Relaxed surfaces of Bi13O20 (I23)

Miller indices refer to the conventional cell with roughly a = 10.3 Å. A slab's termination, or an adsorbate's site, needn't be the most stable one. Unless it was free, the lattice is the bulk crystal's, which may come from another functional.

A (211) slab (39 Bi and 60 O atoms, net moment 1 μB), relaxed in r2SCAN with the first 35 atoms held:
99
Lattice="8.9393 0 0 0 14.5978 0 0 0 27.0328" pbc="T T F"
O 2.29 0.789 11.375
Bi 5.197 2.461 11.444
O 8.232 5.566 11.879
O 8.232 9.032 11.879
Bi 6.913 13.188 12.05
O 5.27 4.558 12.208
O 0.59 2.738 12.347
Bi 0.953 10.936 12.408
O 5.261 11.989 12.425
Bi 5.874 9.526 12.806
O 6.55 1.82 12.881
Bi 0 7.299 12.879
O 2.122 7.299 12.879
O 5.601 7.299 12.879
O 2.281 12.646 12.954
Bi 2.874 4.838 13.087
O 8.241 11.86 13.258
O 3.57 2.741 13.409
O 3.778 9.908 13.474
Bi 2.218 1.176 13.573
Bi 8.177 3.662 13.621
O 4.093 0 13.946
Bi 3.933 12.371 14.179
O 1.113 4.573 14.453
O 1.113 10.025 14.453
O 6.758 13.809 14.536
O 3.778 5.479 14.841
Bi 5.874 6.249 14.844
Bi 5.854 1.05 14.858
O 8.232 7.299 14.88
Bi 2.874 8.709 14.906
O 8.249 1.952 15.055
Bi 8.854 13.421 15.201
O 5.27 8.088 15.589
Bi 8.177 9.759 15.658
Bi 2.011 10.075 7.674
Bi 2.526 1.878 7.97
O 6.303 12.656 8.019
Bi 3.933 6.241 8.087
O 2.285 5.052 8.159
O 7.019 9.896 8.313
Bi 6.978 3.658 8.385
O 3.203 8.503 8.45
Bi 5.943 0.093 8.477
O 2.991 11.516 8.626
O 2.163 14.547 8.692
O 8.249 5.235 8.842
O 4.305 2.154 8.884
Bi 8.597 12.502 8.874
O 8.026 14.594 8.946
O 5.461 4.93 8.99
O 0.938 2.628 9.248
Bi 5.523 11.018 9.244
O 0.758 9.869 9.371
Bi 8.064 8.556 9.615
Bi 1.062 5.005 9.928
O 1.066 7.223 10.148
O 3.847 6.551 10.232
O 7.091 2.776 10.273
O 7.271 11.747 10.439
Bi 2.844 13.511 10.41
O 5.425 14.361 10.442
Bi 2.813 8.376 10.616
Bi 0.12 1.299 10.656
O 0.759 12.867 10.694
O 5.429 9.158 10.847
Bi 5.99 6.115 11
Bi 0.89 5.971 16.067
O 2.344 1.671 16.235
O 8.425 11.809 16.42
O 3.587 10.055 16.533
O 2.487 12.921 16.469
O 8.175 4.812 16.674
Bi 4.073 3.766 16.813
Bi 8.704 2.246 17.112
O 0.57 8.91 17.064
O 5.261 5.558 17.232
O 8.875 14.574 17.176
Bi 2.802 0.135 17.404
O 4.847 0.215 17.417
O 6.568 2.56 17.453
O 2.292 4.791 17.512
Bi 5.891 12.16 17.461
O 6.596 10.063 17.59
Bi 5.218 8.5 17.689
Bi 2.451 11.19 17.833
O 7.135 7.352 18.181
Bi 7.014 5.207 18.4
O 4.222 11.698 18.711
O 4.263 3.144 18.823
O 2.314 7.666 18.887
Bi 0.131 8.23 18.985
O 6.799 13.077 19.033
Bi 5.668 1.499 19.056
O 0.254 6.039 19.199
O 2.117 14.531 19.227
Bi 8.692 14.006 19.292
O 7.953 1.315 19.406
Bi 2.31 5.674 19.42

A (301) slab (78 Bi and 120 O atoms, net moment 6 μB), relaxed in r2SCAN with the first 66 atoms held:
198
Lattice="10.3222 0 0 5.1611 16.3208 0 0 0 33.9435" pbc="T T F"
O 11.547 5.753 13.79
Bi 8.475 12.321 13.758
Bi 12.169 12.635 13.863
O 10.229 10.96 14.006
Bi 8.493 3.436 14.135
O 12.25 8.966 14.121
Bi 1.829 3.332 14.448
O 3.783 4.028 14.407
O 13.556 14.276 14.513
O 6.539 3.969 14.585
O 9.097 8.078 14.565
Bi 5.326 10.273 14.641
O 10.416 13.576 14.877
Bi 10.157 15.634 14.881
O 7.828 1.107 14.986
O 2.494 1.285 15.045
Bi 10.322 6.528 15.34
O 12.816 11.772 15.635
O 7.828 11.949 15.694
Bi 4.996 13.744 15.798
O 5.255 15.802 15.802
Bi 5.326 2.783 16.038
O 9.097 4.979 16.115
O 6.539 9.088 16.094
Bi 12.151 9.725 16.231
O 8.395 15.102 16.166
O 3.783 9.029 16.272
Bi 8.493 9.62 16.545
O 1.927 4.09 16.559
O 10.229 2.096 16.674
Bi 1.847 0.421 16.816
Bi 8.475 0.735 16.921
O 11.547 7.303 16.889
Bi 3.314 5.793 17.022
Bi 7.008 6.107 17.127
O 11.547 15.546 17.054
O 5.067 4.432 17.27
O 7.088 2.438 17.385
Bi 8.493 13.229 17.399
Bi 12.151 13.124 17.713
O 14.105 13.82 17.672
O 3.936 1.55 17.829
O 8.395 7.747 17.778
O 6.539 13.761 17.849
Bi 10.488 3.745 17.906
O 5.255 7.047 18.142
Bi 4.996 9.105 18.145
O 7.828 10.9 18.25
O 12.816 11.078 18.309
Bi 5.161 0 18.604
O 7.655 5.243 18.899
O 2.667 5.421 18.958
Bi 10.157 7.215 19.062
O 10.416 9.274 19.066
Bi 5.326 12.576 19.302
O 1.378 2.56 19.358
O 3.234 8.574 19.43
O 9.097 14.771 19.379
O 8.944 2.501 19.536
Bi 6.99 3.197 19.495
Bi 3.332 3.092 19.809
O 12.25 13.883 19.823
O 10.229 11.889 19.938
Bi 12.169 10.214 20.081
O 6.386 0.775 20.154
Bi 8.475 10.528 20.185
Bi 7.839 8.655 7.479
O 4.535 10.566 7.527
O 6.732 2.333 7.697
Bi 4.358 8.479 7.656
O 7.515 6.402 7.798
Bi 7.28 0.273 7.983
Bi 9.689 5.834 8.053
O 9.707 7.912 8.191
Bi 8.742 16.315 8.207
O 9.186 0.91 8.26
Bi 4.624 12.46 8.333
Bi 5.096 3.352 8.363
O 7.766 14.396 8.378
O 13.133 14.291 8.536
O 4.568 6.135 8.661
O 1.787 0.792 8.807
O 6.131 8.519 8.831
O 8.254 10.189 8.889
O 3.014 8.525 9.231
O 10.358 12.562 9.337
Bi 5.33 15.882 9.427
O 4.279 1.746 9.491
O 11.459 5.716 9.478
Bi 10.363 10.484 9.47
Bi 6.62 6.207 9.785
O 13.48 11.866 9.784
O 8.801 5.343 9.902
O 6.11 4.044 10.047
O 6.03 12.296 10.005
O 9.705 15.397 10.016
O 7.102 0.553 10.132
Bi 3.002 6.388 10.125
Bi 8.35 13.599 10.164
Bi 12.232 13.622 10.24
Bi 8.483 2.425 10.458
Bi 1.742 2.724 10.557
O 10.242 1.11 10.871
Bi 7.153 9.906 10.998
Bi 3.452 10.027 11.097
O 6.796 15.001 11.145
O 3.115 4.49 11.347
O 9.156 10.565 11.289
Bi 5.266 0.565 11.407
O 11.788 10.451 11.44
O 14.131 14.43 11.461
Bi 10.105 5.742 11.622
O 10.381 3.677 11.689
O 7.716 7.92 11.688
O 2.644 7.746 11.816
Bi 5.303 13.11 11.976
O 2.565 1.821 12.23
O 7.745 2.182 12.418
Bi 4.922 3.982 12.49
O 5.253 6.04 12.477
Bi 10.456 9.272 12.815
O 3.999 11.562 12.777
O 11.638 15.598 12.82
O 8.356 5.338 12.908
O 8.945 15.547 13.027
Bi 6.962 16.173 13.004
O 7.066 10.673 13.237
Bi 13.609 16.117 13.251
O 5.007 8.655 13.38
Bi 7.022 7.04 13.46
Bi 3.307 7.282 13.739
O 6.295 13.814 13.737
O 6.295 9.035 20.207
Bi 13.629 15.568 20.205
Bi 7.022 15.809 20.483
O 5.007 14.195 20.563
Bi 3.287 6.732 20.692
O 7.066 12.176 20.707
Bi 6.962 6.676 20.939
O 8.945 7.303 20.917
O 3.195 1.191 21.036
O 11.638 7.251 21.123
Bi 10.456 13.578 21.129
O 3.999 11.287 21.167
O 10.415 0.488 21.466
Bi 10.083 2.546 21.454
O 2.584 4.347 21.525
O 7.726 4.708 21.714
Bi 5.303 9.739 21.967
O 12.966 15.103 22.128
Bi 4.944 0.787 22.321
O 5.22 2.851 22.254
O 7.716 14.929 22.256
Bi 10.427 5.963 22.536
O 3.809 8.419 22.482
O 11.788 12.399 22.503
O 8.276 2.038 22.597
O 9.156 12.284 22.654
O 6.796 7.848 22.799
Bi 13.774 12.822 22.847
Bi 7.153 12.943 22.946
O 5.081 5.419 23.073
Bi 6.903 3.805 23.387
Bi 3.322 4.104 23.486
Bi 12.232 9.227 23.704
Bi 8.163 0.14 23.818
O 1.941 5.976 23.811
Bi 8.35 9.251 23.779
O 0.949 2.485 23.897
O 9.705 7.453 23.927
O 6.03 10.554 23.939
O 3.64 1.185 24.042
Bi 1.459 0.322 24.159
O 13.48 10.983 24.159
O 6.298 0.812 24.465
O 9.44 4.782 24.453
Bi 5.33 6.967 24.516
Bi 10.363 12.366 24.474
O 10.358 10.287 24.607
O 13.336 14.324 24.713
O 6.948 5.736 25.136
O 8.254 12.66 25.055
O 6.131 14.33 25.113
O 9.729 0.393 25.282
O 2.811 8.558 25.408
Bi 10.257 3.177 25.581
O 7.766 8.453 25.566
Bi 4.624 10.389 25.611
O 4.025 5.618 25.683
Bi 8.742 6.534 25.736
O 9.707 14.937 25.752
Bi 4.528 0.695 25.89
Bi 2.119 6.256 25.961
O 2.354 0.126 26.145
O 1.571 4.195 26.246
Bi 14.681 14.37 26.287
O 4.535 12.283 26.416
Bi 7.839 14.194 26.464

A (211) slab (65 Bi and 100 O atoms, net moment 1 μB), relaxed in r2SCAN with the first 66 atoms held:
165
Lattice="8.9393 0 0 0 14.5978 0 0 0 35.4608" pbc="T T F"
Bi 2.218 1.176 13.573
Bi 8.177 3.662 13.621
O 4.093 0 13.946
Bi 3.933 12.371 14.179
O 1.113 4.573 14.453
O 1.113 10.025 14.453
O 6.758 13.809 14.536
O 3.778 5.479 14.841
Bi 5.874 6.249 14.844
Bi 5.854 1.05 14.858
O 8.232 7.299 14.88
Bi 2.874 8.709 14.906
O 8.249 1.952 15.055
Bi 8.854 13.421 15.201
O 5.27 8.088 15.589
Bi 8.177 9.759 15.658
O 2.272 1.733 16.093
O 2.272 12.865 16.093
Bi 0.953 5.889 16.264
O 8.249 11.857 16.422
Bi 3.933 3.637 16.622
O 8.241 4.69 16.639
O 3.57 10.037 16.561
Bi 8.854 2.227 17.02
Bi 2.98 0 17.093
O 5.102 0 17.093
O 8.581 0 17.093
O 0.59 9.119 17.095
O 5.261 5.347 17.168
Bi 5.854 12.137 17.301
O 2.281 4.561 17.472
O 6.55 10.04 17.623
O 6.758 2.609 17.688
Bi 5.197 8.475 17.787
Bi 2.218 10.961 17.835
O 7.072 7.299 18.16
Bi 6.913 5.072 18.393
O 4.093 2.726 18.667
O 4.093 11.872 18.667
O 0.798 6.51 18.75
O 2.272 0 19.094
Bi 5.854 1.41 19.12
Bi 8.834 8.349 19.072
O 6.758 12.778 19.055
Bi 8.854 13.547 19.058
O 2.29 9.251 19.269
Bi 2.895 6.123 19.415
O 8.249 0.789 19.803
Bi 2.218 2.461 19.872
O 5.252 5.566 20.307
O 5.252 9.032 20.307
Bi 3.933 13.188 20.478
O 2.29 4.558 20.636
O 6.55 2.738 20.775
Bi 6.913 10.936 20.836
O 2.281 11.989 20.853
Bi 2.895 9.526 21.234
O 3.57 1.82 21.309
O 2.621 7.299 21.307
Bi 5.96 7.299 21.307
O 8.082 7.299 21.307
O 8.241 12.646 21.382
Bi 8.834 4.838 21.515
O 5.261 11.86 21.686
O 0.59 2.741 21.837
O 0.798 9.908 21.902
Bi 1.691 9.88 7.675
Bi 2.594 1.984 8.015
Bi 3.737 6.189 8.122
O 6.156 12.708 8.056
O 2.22 4.836 8.319
O 6.579 9.916 8.323
Bi 5.927 0.149 8.411
Bi 6.756 3.655 8.365
O 2.495 8.107 8.466
O 3.028 11.018 8.614
O 2.589 14.585 8.609
O 7.989 0.027 8.945
O 4.417 2.386 8.856
O 8.17 5.11 8.889
Bi 8.537 12.517 8.915
O 5.418 5.088 8.968
O 0.956 2.546 9.341
O 0.45 9.905 9.391
Bi 5.302 11.194 9.384
Bi 7.611 8.696 9.69
Bi 0.913 4.796 10.015
O 7.011 2.685 10.218
O 3.717 6.585 10.256
O 5.364 14.559 10.414
O 7.275 11.804 10.456
Bi 2.884 13.609 10.469
O 0.78 13.029 10.618
O 0.804 7.123 10.686
Bi 2.536 8.315 10.651
Bi 0.011 1.301 10.758
O 5.644 9.234 10.827
Bi 5.844 6.131 11.096
Bi 5.124 2.216 11.328
O 2.328 0.833 11.387
O 5.137 4.5 12.116
O 8.128 8.953 12.065
Bi 6.893 13.257 12.117
O 7.973 5.638 12.237
O 0.616 2.828 12.309
Bi 0.957 11.057 12.435
O 5.252 12.015 12.428
O 6.554 1.672 12.84
Bi 0.025 7.273 12.861
Bi 5.81 9.53 12.89
O 5.395 7.324 12.953
O 2.243 12.666 13.019
Bi 2.932 4.756 13.085
O 2.029 7.406 13.053
O 8.237 11.92 13.313
O 3.699 9.915 13.405
O 3.551 2.752 13.514
Bi 8.246 1.134 22.047
Bi 5.162 3.605 22.037
O 1.192 14.57 22.255
Bi 0.968 12.38 22.605
O 6.976 4.609 22.891
O 7.087 10.074 22.882
O 3.868 13.822 23.081
O 0.761 5.564 23.232
Bi 2.831 6.272 23.221
Bi 2.912 1.074 23.277
O 5.158 7.163 23.266
Bi 8.777 8.783 23.393
O 5.196 1.933 23.53
Bi 5.965 13.429 23.629
O 2.284 8.074 24.129
Bi 5.153 9.865 24.143
O 8.504 1.846 24.31
Bi 6.664 5.914 24.582
O 8.539 13.003 24.678
O 0.632 10.13 24.914
O 5.557 11.839 24.893
O 4.904 4.818 25.126
Bi 1.02 3.55 25.168
O 6.51 8.856 25.382
O 5.91 14.573 25.549
Bi 5.667 2.226 25.617
Bi 2.857 12.297 25.717
O 1.927 14.552 25.682
Bi 8.793 0.359 25.844
O 8.184 4.566 25.806
O 3.566 2.318 25.917
O 3.692 10.151 25.932
Bi 2.166 8.737 26.162
Bi 8.416 11.493 26.208
O 1.862 5.341 26.414
O 4.103 7.401 26.716
O 0.842 2.232 26.852
Bi 3.989 5.33 26.994
O 8.472 7.668 27.036
O 1.365 11.656 27.04
O 6.404 6.047 27.32
Bi 6.28 8.17 27.332
O 3.723 13.402 27.252
Bi 2.816 1.025 27.398
O 8.087 13.678 27.411
Bi 8.638 5.671 27.555
Bi 5.814 13.854 27.652
O 5.193 1.213 27.811

A (110) slab (39 Bi and 60 O atoms, net moment 3 μB), relaxed in r2SCAN with the first 41 atoms held:
99
Lattice="8.9393 0 0 -2.9798 8.428 0 0 0 36.3818" pbc="T T F"
O 8.241 0.379 13.63
O -0.69 3.542 13.633
O 4.093 5.788 13.618
Bi 2.218 4.955 14.529
Bi -2.027 7.957 14.554
O 6.55 4.744 15.45
O 1.113 1.574 15.465
O 3.57 3.682 15.453
O 3.778 0.595 15.582
Bi -0.762 2.779 15.73
Bi 2.895 8.355 15.964
O 2.29 6.39 16.239
O 0.59 4.216 16.371
O 5.252 7.428 16.458
Bi 2.874 2.027 16.781
Bi 5.197 4.908 17.015
Bi -0.106 6.193 17.141
O 5.27 2.71 17.402
Bi 0 0 18.191
O 2.122 0 18.191
O 5.601 0 18.191
O -0.707 2.001 18.191
O -1.867 5.281 18.191
O 0.798 5.871 18.98
Bi 5.874 1.965 19.241
Bi 2.895 6.536 19.367
Bi 0.953 3.385 19.601
O 5.252 7.428 19.924
O 3.778 1.962 20.011
O 5.261 4.289 20.143
Bi 6.913 5.514 20.418
Bi 2.874 0.208 20.651
O -0.698 3.76 20.8
O 1.113 1.574 20.917
O 2.281 4.593 20.929
O 2.29 7.756 20.932
Bi 8.177 0.741 21.828
Bi 3.933 3.743 21.853
O 3.57 0.53 22.749
O 4.093 5.788 22.764
O -2.39 7.896 22.752
Bi 7.875 0.272 7.487
O 4.342 6.549 7.805
O -2.267 7.94 8.192
O 3.913 0.31 8.294
O 6.799 4.594 8.407
Bi 2.189 6.968 8.574
Bi -0.111 4.018 8.715
O 8.197 2.061 8.821
O 6.51 0.084 9.183
O 2.214 3.092 9.268
Bi 5.949 6.178 9.365
Bi 2.332 0.65 9.556
Bi 5.754 2.098 9.839
O -0.712 6.853 10.099
O 2.261 6.329 10.667
O -0.279 4.167 10.854
Bi 2.902 4.195 10.875
O 4.107 1.125 10.96
O 4.992 4.173 10.979
O 6.768 1.713 11.661
Bi -0.136 6.202 11.96
Bi -0.092 2.289 12.076
Bi 3.953 7.637 12.291
O 2.288 3.24 12.648
O 6.754 6.151 12.7
O 2.305 0.022 12.848
Bi 3.934 1.31 13.115
Bi 5.818 4.403 13.356
O 2.294 7.98 13.48
O 6.759 4.823 22.902
Bi 2.211 6.953 23.026
Bi -0.076 4.146 23.267
O -0.748 2.18 23.534
O 2.292 3.237 23.734
O 3.548 8.418 23.682
Bi 5.882 6.272 24.09
Bi 2.189 0.677 24.306
Bi 5.893 1.939 24.421
O -0.641 6.952 24.721
O -0.309 4.247 25.422
O 2.27 6.098 25.402
O 4.021 1.126 25.528
Bi 2.987 4.134 25.507
O 5.214 4.242 25.715
O 6.699 1.613 26.283
Bi 0.06 6.124 26.543
Bi -0.165 2.415 26.825
Bi 3.842 7.668 27.016
O 2.177 3.118 27.114
O -2.091 6.166 27.199
O -0.789 8.415 27.561
Bi 3.825 1.235 27.667
Bi 5.839 4.387 27.807
O 2.065 7.941 27.975
O -1.012 3.792 28.088
O 8.241 0.509 28.19
O 4.727 6.277 28.577
Bi -2.369 7.515 28.895
